Relaxed crystal structures

KNd2CuS4 (Cmcm), relaxed in HSE06:
{"group": "Cmcm", "cell": {"a": 4.078, "b": 13.879, "c": 14.043}, "sites": [["K", "4c", 0, 0.1077, 0.25], ["Nd", "8f", 0, 0.3656, 0.0626], ["Cu", "4c", 0, 0.8377, 0.25], ["S", "4a", 0, 0, 0], ["S", "4c", 0, 0.4299, 0.25], ["S", "8f", 0, 0.2624, 0.6139]]}

Sr2Cu2ThS5 (C2/m), relaxed in HSE06:
{"group": "C2/m", "cell": {"a": 13.098, "b": 4.045, "c": 9.399, "beta": 114.66}, "sites": [["Sr", "4i", 0.1682, 0, 0.6822], ["Cu", "4i", 0.4393, 0, 0.6993], ["Th", "2a", 0, 0, 0], ["S", "2d", 0, 0.5, 0.5], ["S", "4i", 0.1583, 0, 0.3079], ["S", "4i", 0.3849, 0, 0.0777]]}
